Relaxed point defects in Ba3Pd8Hg (R3m)

Each is one defect in a periodic cell, named by the atoms that it adds and removes. Nearby atoms may have rearranged, and its site needn't be the most stable one. Unless it was free, the lattice is the bulk crystal's, which may come from another functional.

One interstitial H atom (Ba3HHgPd8), relaxed in r2SCAN with the lattice free:
13
Lattice="2.8627 1.6528 9.1082 0 -3.3055 9.1082 0 0 -27.3245" pbc="T T T"
Pd 1.263 -0.73 -15.948
Ba 2.708 -1.564 -9.104
Ba 2.708 -1.564 -5.335
Pd 1.228 -2.419 -2.286
Pd 2.708 0.145 -2.286
H 2.708 -1.564 -1.759
Pd 2.708 -1.564 0.046
Pd 1.291 -2.383 2.269
Pd 2.708 0.073 2.269
Pd 2.708 -1.564 4.52
Pd 1.326 -0.766 6.822
Hg 2.708 -1.564 9.147
Ba 2.708 -1.564 14.38
